Relaxed structures: Cmcm YGe(111) on Fm-3m CaS(100)

3 cells of YGe(111) on 6 of CaS(100), with [1-10] along [001]; the film is strained by +3.5% and −3.0% in the plane and +0.4% along its normal. The learned potential PET-MAD placed the film on the substrate, for up to three pairs of terminations. DFT then relaxed up to 6 Å on each side of the interface, with the rest of the substrate held and the rest of the film rigid, and the same atoms of each slab alone.

The interface (42 Ca, 30 Ge, 42 S and 30 Y atoms), relaxed in r2SCAN+rVV10:
144
Lattice="4.0193 4.0193 0 -12.0579 12.0579 0 0 0 46.08" pbc="T T F"
S -2.006 2.008 7.086
S -6.026 6.027 7.086
S -2.006 6.027 7.086
S -10.045 10.046 7.086
S -6.026 10.046 7.086
S -10.045 14.066 7.086
Ca -4.016 4.017 7.167
Ca 0.003 4.017 7.167
Ca -8.035 8.036 7.167
Ca -4.016 8.036 7.167
Ca -12.055 12.055 7.167
Ca -8.035 12.055 7.167
Ca -2.007 2.009 9.926
Ca -6.027 6.028 9.926
Ca -2.007 6.028 9.926
Ca -10.046 10.047 9.926
Ca -6.027 10.047 9.926
Ca -10.046 14.067 9.926
S 0 -0.001 9.96
S -4.019 4.019 9.96
S 0.001 4.019 9.96
S -8.038 8.038 9.96
S -4.019 8.038 9.96
S -8.038 12.057 9.96
Ca 0 0 12.783
S -2.01 2.01 12.783
S 2.01 2.01 12.783
Ca -4.019 4.019 12.783
Ca 0 4.019 12.783
S -6.029 6.029 12.783
S -2.01 6.029 12.783
Ca -8.039 8.039 12.783
Ca -4.019 8.039 12.783
S -10.048 10.048 12.783
S -6.029 10.048 12.783
Ca -8.039 12.058 12.783
S 0 0 15.625
Ca -2.01 2.01 15.625
Ca 2.01 2.01 15.625
S -4.019 4.019 15.625
S 0 4.019 15.625
Ca -6.029 6.029 15.625
Ca -2.01 6.029 15.625
S -8.039 8.039 15.625
S -4.019 8.039 15.625
Ca -10.048 10.048 15.625
Ca -6.029 10.048 15.625
S -8.039 12.058 15.625
Ca 0 0 18.467
S -2.01 2.01 18.467
S 2.01 2.01 18.467
Ca -4.019 4.019 18.467
Ca 0 4.019 18.467
S -6.029 6.029 18.467
S -2.01 6.029 18.467
Ca -8.039 8.039 18.467
Ca -4.019 8.039 18.467
S -10.048 10.048 18.467
S -6.029 10.048 18.467
Ca -8.039 12.058 18.467
S -4.077 7.905 21.244
Ca -6.023 9.999 21.243
S 0.054 0.095 21.34
Ca -2.028 2.035 21.342
Ca -2.033 5.961 21.334
S -0.059 8.009 21.288
Ca -2.129 9.975 21.266
Ca -9.973 10.164 21.312
S -7.945 12.143 21.276
S -4.073 12.068 21.253
S 0.027 4.002 21.401
Ca -9.96 14.134 21.362
Ca -4.255 7.739 24.017
S -5.991 9.862 23.961
Ca -4.092 12.056 24.028
Ca -7.662 12.152 24.031
Ca 0.134 0.201 24.146
Ca -0.243 8.041 24.067
S -2.375 9.885 24.061
S 1.888 6.128 24.208
S -9.818 10.361 24.234
Ca 0.034 3.99 24.331
S -2.106 5.916 24.252
S -9.703 14.147 24.334
Ge -6.234 11.317 26.784
Ge -0.755 8.562 26.948
Y -3.609 9.581 26.869
Ge 0.314 1.584 27.021
Y -2.477 2.538 26.966
Y -9.366 11.929 26.952
Y -2.282 6.101 27.24
Ge -5.069 7.103 27.323
Ge 0.034 4.127 27.529
Y 2.877 3.237 27.603
Y -7.672 8.808 27.722
Ge -6.786 13.541 27.783
Ge -8.558 12.982 29.644
Ge -1.893 3.648 29.661
Ge -3.216 10.372 29.669
Y 0.513 1.815 29.83
Y -0.743 8.567 29.759
Y -6.117 11.2 29.794
Y -4.559 7.913 30.35
Y 0.766 5.215 30.386
Y -9.94 10.577 30.431
Ge -2.15 6.096 30.473
Ge 3.175 3.388 30.566
Ge -7.486 8.77 30.586
Ge 1.334 2.836 32.44
Ge -4.026 5.515 32.44
Ge -5.365 12.214 32.44
Y -1.59 3.696 32.586
Y -2.93 10.395 32.586
Y -8.289 13.075 32.586
Y -0.013 0.399 33.234
Y -1.353 7.097 33.234
Y -6.712 9.777 33.234
Ge 1.084 5.273 33.377
Ge -4.275 7.953 33.377
Ge -9.634 10.632 33.377
Ge -0.788 4.709 35.256
Ge -6.147 7.389 35.256
Ge -7.487 14.087 35.256
Y 1.637 2.892 35.403
Y -3.722 5.572 35.403
Y -5.062 12.27 35.403
Y -2.148 2.268 36.031
Y -3.488 8.967 36.031
Y -8.847 11.647 36.031
Ge 0.267 0.448 36.158
Ge -1.072 7.147 36.158
Ge -6.431 9.827 36.158
Ge 2.455 3.938 38.202
Y -0.49 4.702 38.179
Ge -2.904 6.618 38.202
Y -5.849 7.381 38.179
Ge -8.263 9.297 38.202
Y -7.189 14.08 38.179
Y 0.984 1.429 38.787
Y -0.355 8.128 38.787
Y -5.714 10.807 38.787
Ge -2.025 2.318 39.014
Ge -3.364 9.017 39.014
Ge -8.723 11.696 39.014

The strained slab of Cmcm YGe(111) alone (30 Ge and 30 Y atoms), relaxed in r2SCAN+rVV10:
60
Lattice="4.0193 4.0193 0 -12.0579 12.0579 0 0 0 25.6" pbc="T T F"
Ge 0.401 1.839 6.681
Ge -0.939 8.538 6.68
Ge -6.298 11.217 6.68
Y -2.576 2.7 6.922
Y -3.915 9.399 6.923
Y -9.274 12.079 6.923
Ge -0.04 4.226 7.448
Ge -5.399 6.906 7.447
Ge -6.739 13.604 7.447
Y 2.906 3.435 7.548
Y -2.453 6.115 7.548
Y -7.812 8.795 7.548
Ge -1.913 3.667 9.562
Ge -3.253 10.366 9.562
Ge -8.612 13.045 9.562
Y 0.519 1.86 9.664
Y -0.82 8.559 9.663
Y -6.179 11.238 9.663
Y 0.749 5.243 10.291
Y -4.61 7.922 10.291
Y -9.969 10.602 10.291
Ge 3.18 3.446 10.46
Ge -2.179 6.126 10.46
Ge -7.538 8.805 10.46
Ge 1.307 2.864 12.335
Ge -4.052 5.544 12.335
Ge -5.392 12.243 12.335
Y -1.617 3.725 12.48
Y -2.957 10.424 12.48
Y -8.316 13.103 12.48
Y -0.04 0.427 13.129
Y -1.38 7.126 13.129
Y -6.739 9.806 13.129
Ge 1.057 5.302 13.272
Ge -4.302 7.982 13.272
Ge -9.661 10.661 13.272
Ge -0.815 4.738 15.151
Ge -6.174 7.417 15.151
Ge -7.513 14.116 15.151
Y 1.61 2.921 15.298
Y -3.749 5.6 15.298
Y -5.089 12.299 15.298
Y -2.175 2.297 15.925
Y -3.515 8.996 15.925
Y -8.874 11.675 15.925
Ge 0.24 0.477 16.053
Ge -1.099 7.176 16.053
Ge -6.458 9.855 16.053
Ge 2.428 3.967 18.097
Y -0.517 4.731 18.074
Ge -2.931 6.646 18.097
Y -5.876 7.41 18.074
Ge -8.29 9.326 18.097
Y -7.216 14.109 18.074
Y 0.957 1.458 18.681
Y -0.382 8.156 18.681
Y -5.741 10.836 18.681
Ge -2.051 2.347 18.909
Ge -3.391 9.046 18.909
Ge -8.75 11.725 18.909
